Relaxed structures from a DFT study of As on Ga's site at the Ga core of the 30° Shockley partial in GaAs (F-43m)

They can include metastable forms and reference structures, such as a clean host or a free molecule. Learned potentials proposed many of the starting structures, and made any amorphous part.

The defect in the dipole's cell (As289Ga287, charge -2), relaxed in r2SCAN:
576
Lattice="21.4436 -19.6645 0.9696 20.3312 19.6645 -0.8532 0 0 16.0337" pbc="T T T"
As 12.491 9.412 -0.356
Ga 28.726 10.228 -0.277
As 17.191 6.132 -0.18
Ga 26.45 6.945 -0.187
As 19.486 9.397 -0.163
As 26.426 9.393 -0.2
Ga 14.825 10.222 -0.235
Ga 21.802 10.214 -0.153
As 14.85 12.683 -0.215
As 21.908 2.851 -0.06
Ga 17.252 3.678 -0.113
Ga 24.207 3.676 -0.078
As 24.146 6.127 -0.138
Ga 19.508 6.944 -0.144
As 21.808 12.666 -0.126
Ga 17.184 13.488 -0.141
Ga 24.12 13.487 -0.147
As 17.246 15.94 -0.064
As 24.146 15.937 -0.075
Ga 15.206 0.402 0.044
Ga 19.575 16.776 -0.032
As 12.963 -0.467 0.126
Ga 22.029 0.398 0.054
Ga 12.988 -2.929 0.273
Ga 26.861 -2.861 0.25
As 29.305 -6.917 0.411
As 31.695 -3.528 0.414
Ga 10.738 -6.308 0.454
Ga 31.63 -6.019 0.504
As 10.758 -3.904 0.466
As 8.397 -7.007 0.602
Ga 6.117 -2.893 0.737
Ga 34.111 -2.711 0.788
As 6.163 -0.43 0.934
As 34.253 -0.288 0.968
Ga 3.922 0.43 0.977
As 41.214 -0.425 1.086
Ga 38.936 0.404 1.133
As 4.229 2.879 1.213
Ga 6.602 3.659 1.312
As 6.645 6.128 1.391
Ga 34.497 3.636 1.482
As 34.504 6.108 1.526
Ga 8.987 6.925 1.569
Ga 11.326 10.265 1.62
As 11.43 2.794 1.695
As 13.687 6.127 1.725
Ga 29.904 6.989 1.69
As 29.894 9.424 1.699
As 9.589 -0.64 1.832
As 32.123 2.952 1.801
Ga 13.74 3.664 1.804
As 27.612 6.139 1.813
Ga 16.011 6.946 1.808
As 15.997 9.404 1.782
As 22.962 9.394 1.847
Ga 18.323 10.215 1.838
Ga 25.271 10.213 1.812
As 25.271 12.659 1.837
As 18.434 2.856 1.914
As 25.364 2.856 1.936
Ga 20.739 3.674 1.93
Ga 27.653 3.689 1.89
As 20.678 6.127 1.868
Ga 22.987 6.943 1.865
As 18.338 12.669 1.865
Ga 20.658 13.489 1.888
Ga 25.501 0.404 2.039
As 20.705 15.942 1.962
Ga 23.021 16.777 1.953
As 16.322 -0.425 2.078
As 23.206 -0.424 2.065
As 29.889 -0.354 2.104
Ga 11.785 0.371 2.081
Ga 18.598 0.406 2.057
As 18.735 -16.793 2.191
Ga 21.048 -15.96 2.169
As 21.111 -13.503 2.247
As 21.038 -3.693 2.195
Ga 16.419 -2.879 2.2
Ga 23.348 -2.876 2.203
Ga 16.481 -12.71 2.3
Ga 23.434 -12.684 2.266
As 16.492 -10.251 2.328
As 23.454 -10.225 2.293
Ga 18.803 -9.424 2.286
Ga 25.782 -9.413 2.347
As 18.784 -6.968 2.271
As 25.773 -6.951 2.318
Ga 14.169 -6.174 2.33
Ga 21.095 -6.148 2.259
As 14.138 -3.725 2.278
As 28.06 -3.653 2.302
Ga 30.396 -2.797 2.341
Ga 11.891 -9.478 2.444
Ga 28.1 -6.12 2.387
Ga 9.587 -3.035 2.428
As 30.45 -10.256 2.492
As 11.889 -7.052 2.45
As 32.788 -6.918 2.537
Ga 7.246 -6.186 2.625
As 32.041 0.61 2.577
Ga 35.128 -6.124 2.743
As 7.261 -3.748 2.69
As 35.178 -3.665 2.812
Ga 37.534 -2.881 2.913
Ga 7.497 0.347 2.9
As 2.795 -0.425 2.958
Ga 0.531 0.419 3.013
As 37.738 -0.427 3.101
Ga 35.428 0.348 3.06
As 7.816 2.792 3.302
As 35.621 2.825 3.459
Ga 10.189 3.568 3.64
As 10.168 6.065 3.599
Ga 33.381 6.972 3.553
As 12.493 9.413 3.649
As 31.039 6.275 3.709
Ga 12.49 6.934 3.703
Ga 28.737 10.23 3.724
As 14.941 2.852 3.846
Ga 31.025 3.866 3.791
As 17.193 6.13 3.828
Ga 26.454 6.958 3.822
As 19.491 9.396 3.844
As 26.431 9.404 3.806
Ga 14.823 10.23 3.772
As 14.843 12.695 3.789
As 21.905 2.853 3.95
As 28.788 2.885 3.908
Ga 17.251 3.675 3.896
Ga 24.202 3.675 3.935
As 24.152 6.128 3.87
Ga 19.51 6.943 3.864
Ga 21.807 10.215 3.854
As 21.817 12.667 3.879
Ga 17.178 13.496 3.868
Ga 24.131 13.493 3.856
As 24.174 15.941 3.92
As 17.234 15.951 3.947
Ga 15.132 0.4 4.046
Ga 19.564 16.778 3.98
As 12.866 -0.441 4.132
As 19.753 -0.419 4.076
As 26.538 -0.429 4.121
Ga 22.043 0.401 4.062
Ga 28.786 0.422 4.123
As 22.189 -16.785 4.166
Ga 17.579 -15.973 4.213
Ga 24.525 -15.959 4.193
As 17.573 -3.694 4.216
As 24.52 -3.697 4.234
Ga 19.87 -2.872 4.189
As 17.636 -13.514 4.291
As 24.589 -13.501 4.273
Ga 19.949 -12.69 4.259
As 19.963 -10.233 4.289
Ga 15.346 -9.419 4.342
Ga 22.281 -9.417 4.293
As 15.325 -6.971 4.334
As 22.261 -6.962 4.275
Ga 24.581 -6.151 4.305
Ga 17.626 -6.146 4.275
Ga 12.958 -2.898 4.261
Ga 26.834 -2.871 4.275
Ga 26.931 -12.707 4.357
As 13.048 -10.255 4.435
As 26.954 -10.236 4.365
As 29.293 -6.931 4.419
Ga 10.72 -6.211 4.441
As 10.7 -3.784 4.447
As 31.641 -3.574 4.423
Ga 29.285 -9.41 4.47
Ga 31.622 -6.064 4.506
As 8.403 -6.996 4.603
Ga 6.151 -2.869 4.73
Ga 34.017 -2.814 4.819
As 6.276 -0.42 4.901
Ga 4.01 0.407 4.935
As 34.273 -0.374 5.148
As 41.136 -0.421 5.108
Ga 32.085 0.735 5.07
Ga 38.844 0.409 5.15
As 4.251 2.864 5.209
Ga 6.63 3.618 5.312
As 6.657 6.101 5.39
Ga 34.528 3.76 5.48
As 34.535 6.196 5.543
Ga 8.993 6.916 5.569
Ga 11.326 10.258 5.628
As 9.45 -0.584 5.677
As 11.423 2.781 5.713
As 32.217 3.056 5.729
As 13.686 6.125 5.733
Ga 29.89 7.028 5.741
As 29.888 9.457 5.728
Ga 13.725 3.659 5.813
As 27.602 6.16 5.83
Ga 16.009 6.945 5.813
As 16 9.404 5.784
Ga 18.325 10.215 5.842
Ga 25.274 10.218 5.821
As 25.276 12.663 5.843
As 18.43 2.857 5.925
Ga 20.736 3.672 5.943
Ga 27.628 3.712 5.89
As 20.679 6.125 5.877
Ga 22.989 6.944 5.873
As 22.965 9.394 5.855
As 18.346 12.669 5.865
Ga 20.667 13.491 5.889
Ga 23.043 16.781 5.945
As 30.133 -0.367 6.049
As 25.345 2.862 5.957
As 20.724 15.944 5.958
As 16.289 -0.418 6.075
As 23.15 -0.427 6.109
Ga 11.615 0.327 6.11
Ga 18.575 0.406 6.061
Ga 25.421 0.408 6.11
As 18.716 -16.793 6.203
Ga 21.036 -15.962 6.179
As 21.03 -3.691 6.212
Ga 16.397 -2.87 6.207
Ga 23.338 -2.877 6.22
As 21.102 -13.505 6.256
Ga 16.507 -12.665 6.311
Ga 23.427 -12.686 6.275
As 16.503 -10.218 6.342
As 23.45 -10.228 6.301
Ga 18.811 -9.406 6.299
As 18.784 -6.955 6.285
As 25.769 -6.957 6.325
Ga 14.156 -6.148 6.337
Ga 21.093 -6.143 6.273
As 14.109 -3.699 6.279
As 28.055 -3.666 6.311
Ga 11.88 -9.436 6.448
Ga 25.779 -9.418 6.354
As 11.866 -7 6.442
Ga 28.096 -6.13 6.397
Ga 30.381 -2.807 6.357
As 30.451 -10.264 6.497
As 32.786 -6.926 6.549
Ga 9.548 -2.867 6.451
Ga 7.248 -6.169 6.628
As 7.265 -3.738 6.695
Ga 35.125 -6.131 6.756
As 35.164 -3.667 6.839
Ga 37.523 -2.874 6.926
As 2.841 -0.419 6.923
Ga 7.623 0.32 6.98
Ga 0.566 0.415 6.983
As 37.669 -0.412 7.146
Ga 35.364 0.446 7.232
As 7.816 2.794 7.332
As 35.601 2.897 7.472
Ga 10.175 3.582 7.638
As 10.17 6.074 7.609
Ga 33.371 7 7.572
As 31.057 6.213 7.713
Ga 12.491 6.936 7.709
As 12.496 9.414 7.658
Ga 28.726 10.26 7.742
Ga 31.057 3.772 7.76
As 17.19 6.131 7.835
Ga 26.448 6.963 7.841
As 19.491 9.396 7.85
As 26.428 9.411 7.82
Ga 14.829 10.224 7.775
As 14.855 12.685 7.79
As 14.931 2.853 7.855
As 28.792 2.899 7.886
Ga 17.24 3.675 7.905
As 24.145 6.134 7.885
Ga 19.508 6.943 7.872
Ga 21.808 10.215 7.861
As 21.82 12.668 7.885
Ga 17.189 13.493 7.868
Ga 24.133 13.496 7.86
As 17.255 15.947 7.938
As 24.176 15.945 7.926
Ga 28.934 0.452 8.011
As 21.898 2.855 7.967
Ga 24.197 3.682 7.954
Ga 19.589 16.779 7.976
As 12.832 -0.428 8.136
As 19.707 -0.417 8.1
As 26.652 -0.41 8.084
Ga 15.101 0.399 8.055
Ga 21.998 0.402 8.096
As 22.2 -16.787 8.161
Ga 17.584 -15.963 8.228
Ga 24.537 -15.963 8.183
As 17.551 -3.685 8.227
As 24.53 -3.689 8.241
Ga 19.853 -2.869 8.202
As 17.64 -13.504 8.301
As 24.594 -13.505 8.273
Ga 19.953 -12.686 8.27
Ga 26.936 -12.712 8.348
As 19.969 -10.229 8.298
Ga 22.286 -9.414 8.302
As 15.308 -6.954 8.344
As 22.268 -6.958 8.282
Ga 17.613 -6.137 8.287
Ga 24.588 -6.146 8.312
Ga 12.933 -2.877 8.277
Ga 26.846 -2.861 8.279
As 13.031 -10.219 8.448
As 26.955 -10.241 8.367
Ga 15.338 -9.403 8.354
As 29.292 -6.939 8.428
Ga 10.707 -6.168 8.45
As 10.67 -3.742 8.447
As 31.637 -3.586 8.432
Ga 29.286 -9.416 8.474
Ga 31.62 -6.069 8.519
As 8.397 -6.974 8.614
Ga 6.152 -2.872 8.733
Ga 34.004 -2.798 8.849
As 6.277 -0.417 8.911
Ga 4.02 0.415 8.927
As 41.207 -0.422 9.093
Ga 38.918 0.41 9.126
As 34.144 -0.352 9.225
As 4.25 2.872 9.211
Ga 6.619 3.653 9.302
As 6.652 6.125 9.397
Ga 34.493 3.749 9.519
As 34.529 6.189 9.549
Ga 8.993 6.923 9.575
Ga 11.329 10.257 9.637
As 11.414 2.791 9.717
As 32.191 2.999 9.737
As 13.684 6.128 9.743
Ga 29.9 7.024 9.724
As 29.888 9.458 9.725
As 9.438 -0.561 9.796
Ga 13.716 3.663 9.821
As 27.615 6.15 9.834
Ga 16.008 6.944 9.821
As 16 9.402 9.793
Ga 18.326 10.214 9.848
Ga 25.269 10.221 9.832
As 18.417 2.857 9.936
Ga 27.666 3.695 9.91
As 20.672 6.126 9.888
Ga 22.982 6.946 9.887
As 22.96 9.397 9.866
As 18.35 12.669 9.871
As 25.269 12.667 9.855
Ga 20.671 13.492 9.896
As 30.033 -0.403 10.026
As 25.371 2.863 9.959
Ga 20.725 3.673 9.954
As 20.734 15.946 9.966
Ga 23.056 16.783 9.954
As 16.233 -0.413 10.108
As 23.203 -0.42 10.093
Ga 11.606 0.343 10.129
Ga 18.532 0.404 10.087
Ga 25.496 0.41 10.077
As 18.737 -16.792 10.203
Ga 21.053 -15.963 10.178
As 21.037 -3.688 10.213
Ga 16.378 -2.864 10.224
Ga 23.347 -2.873 10.224
As 21.112 -13.506 10.262
Ga 16.503 -12.669 10.32
Ga 23.436 -12.689 10.28
As 16.504 -10.22 10.343
As 23.453 -10.231 10.308
Ga 18.813 -9.407 10.304
As 18.788 -6.955 10.286
As 25.768 -6.961 10.331
Ga 21.098 -6.141 10.277
As 14.085 -3.687 10.296
As 28.049 -3.679 10.319
Ga 25.78 -9.421 10.357
Ga 14.142 -6.136 10.353
Ga 28.093 -6.137 10.406
Ga 30.37 -2.822 10.364
Ga 32.176 0.647 10.408
As 30.453 -10.259 10.507
Ga 11.868 -9.399 10.467
As 11.839 -6.951 10.47
Ga 9.531 -2.855 10.471
As 32.794 -6.929 10.557
Ga 7.243 -6.175 10.643
As 7.261 -3.744 10.704
Ga 35.14 -6.148 10.755
As 35.2 -3.693 10.823
Ga 37.559 -2.89 10.922
As 2.904 -0.418 10.941
Ga 0.625 0.417 10.988
Ga 7.572 0.378 10.957
As 37.802 -0.436 11.114
Ga 35.517 0.364 11.179
As 7.785 2.831 11.334
As 35.629 2.849 11.459
Ga 10.154 3.585 11.632
As 10.164 6.076 11.621
Ga 33.381 6.997 11.573
As 31.053 6.262 11.719
Ga 12.488 6.935 11.72
As 12.494 9.414 11.672
Ga 31.09 3.847 11.756
As 17.182 6.127 11.846
Ga 26.456 6.963 11.839
As 26.43 9.41 11.827
Ga 14.828 10.22 11.784
Ga 28.738 10.233 11.756
As 14.856 12.679 11.801
As 14.917 2.848 11.866
As 28.841 2.868 11.895
Ga 17.234 3.67 11.919
As 24.152 6.131 11.889
Ga 19.501 6.942 11.882
As 19.486 9.397 11.86
Ga 21.803 10.218 11.872
As 21.817 12.672 11.897
Ga 17.191 13.484 11.876
Ga 24.132 13.497 11.875
As 17.263 15.935 11.947
As 24.178 15.951 11.947
As 21.906 2.855 11.967
Ga 24.204 3.677 11.951
Ga 19.592 16.775 11.981
As 19.747 -0.418 12.082
As 26.636 -0.418 12.109
Ga 15.041 0.396 12.105
Ga 22.04 0.403 12.08
Ga 28.923 0.389 12.056
As 22.209 -16.784 12.168
Ga 17.591 -15.967 12.227
Ga 24.541 -15.961 12.188
As 17.565 -3.69 12.222
As 24.533 -3.693 12.248
Ga 19.865 -2.87 12.203
As 12.736 -0.436 12.206
As 17.647 -13.508 12.303
As 24.598 -13.502 12.284
Ga 19.959 -12.687 12.274
As 19.971 -10.23 12.303
Ga 22.288 -9.414 12.308
As 15.321 -6.962 12.339
As 22.269 -6.959 12.289
Ga 17.624 -6.141 12.288
Ga 24.589 -6.148 12.32
Ga 12.925 -2.88 12.312
Ga 26.85 -2.865 12.291
Ga 26.933 -12.694 12.356
As 13.044 -10.23 12.436
As 26.957 -10.227 12.376
Ga 15.348 -9.408 12.357
As 29.302 -6.929 12.435
As 31.666 -3.571 12.433
Ga 29.29 -9.406 12.484
Ga 10.678 -6.131 12.497
Ga 31.633 -6.056 12.524
As 10.629 -3.672 12.51
As 8.389 -6.99 12.63
Ga 6.168 -2.898 12.749
Ga 34.067 -2.841 12.833
As 6.356 -0.436 12.926
Ga 32.302 0.634 12.899
Ga 4.066 0.417 12.973
As 41.251 -0.428 13.078
Ga 38.988 0.418 13.111
As 34.448 -0.438 13.214
As 4.251 2.878 13.226
Ga 6.604 3.685 13.312
As 6.648 6.147 13.407
Ga 34.54 3.732 13.503
As 34.542 6.175 13.547
Ga 8.991 6.932 13.586
Ga 11.327 10.271 13.648
As 11.377 2.776 13.735
As 32.25 2.955 13.692
As 29.894 9.426 13.748
Ga 13.709 3.641 13.834
As 13.672 6.111 13.755
As 27.611 6.146 13.837
Ga 16 6.937 13.834
Ga 29.909 6.986 13.759
As 15.993 9.398 13.806
Ga 25.267 10.209 13.841
As 18.431 2.856 13.939
Ga 27.655 3.696 13.865
As 20.675 6.126 13.893
Ga 22.985 6.943 13.888
As 22.957 9.393 13.873
Ga 18.32 10.211 13.861
As 18.341 12.666 13.886
As 25.26 12.655 13.869
Ga 20.662 13.491 13.909
As 30.275 -0.345 14.016
As 25.366 2.857 13.96
Ga 20.737 3.673 13.957
As 20.717 15.946 13.982
Ga 23.037 16.783 13.97
As 16.304 -0.427 14.073
As 23.198 -0.423 14.106
Ga 18.585 0.404 14.065
Ga 25.487 0.403 14.094
As 18.743 -16.787 14.208
Ga 21.055 -15.958 14.185
As 21.04 -3.69 14.219
Ga 16.406 -2.88 14.221
Ga 23.349 -2.875 14.23
As 21.115 -13.501 14.271
Ga 16.51 -12.674 14.324
Ga 23.437 -12.682 14.288
As 16.507 -10.225 14.349
As 23.457 -10.223 14.317
Ga 18.815 -9.409 14.311
As 18.79 -6.958 14.293
As 25.78 -6.948 14.341
Ga 21.099 -6.142 14.285
As 14.12 -3.72 14.287
As 28.085 -3.653 14.321
Ga 11.613 0.361 14.272
Ga 25.785 -9.41 14.37
As 11.869 -7.019 14.44
Ga 14.162 -6.168 14.353
Ga 28.108 -6.116 14.412
Ga 30.42 -2.783 14.374
As 30.453 -10.251 14.517
Ga 11.881 -9.455 14.455
As 32.791 -6.913 14.572
Ga 9.535 -3.005 14.632
Ga 7.235 -6.202 14.658
As 7.231 -3.768 14.741
Ga 35.143 -6.148 14.769
As 35.206 -3.7 14.846
Ga 37.563 -2.895 14.927
As 2.862 -0.416 14.947
Ga 0.583 0.419 15.003
Ga 7.348 0.412 15.026
As 37.917 -0.455 15.094
Ga 35.664 0.342 15.208
As 9.525 -0.624 15.305
As 7.759 2.842 15.337
As 35.648 2.83 15.458
As 10.155 6.077 15.631
Ga 33.382 6.957 15.577
Ga 10.152 3.588 15.663
Ga 31.075 3.67 15.728
As 31.081 6.134 15.73
Ga 12.484 6.933 15.73
As 14.944 2.847 15.87
As 28.785 2.899 15.889
Ga 29.003 0.47 15.955
As 19.74 -0.421 16.093
As 26.708 -0.41 16.09
As 22.198 -16.783 16.183
Ga 17.592 -15.964 16.24
Ga 24.532 -15.96 16.206
As 17.571 -3.699 16.232
Ga 19.868 -2.874 16.21
As 17.648 -13.508 16.314
As 24.595 -13.5 16.293
Ga 19.959 -12.685 16.285
As 19.972 -10.229 16.313
Ga 22.289 -9.411 16.318
As 22.273 -6.955 16.298
Ga 17.623 -6.152 16.297
Ga 24.594 -6.142 16.328
As 24.54 -3.684 16.254
Ga 26.932 -12.695 16.376
As 13.039 -10.263 16.447
As 26.958 -10.226 16.39
Ga 15.342 -9.431 16.366
As 15.322 -6.981 16.351
Ga 29.291 -9.398 16.495
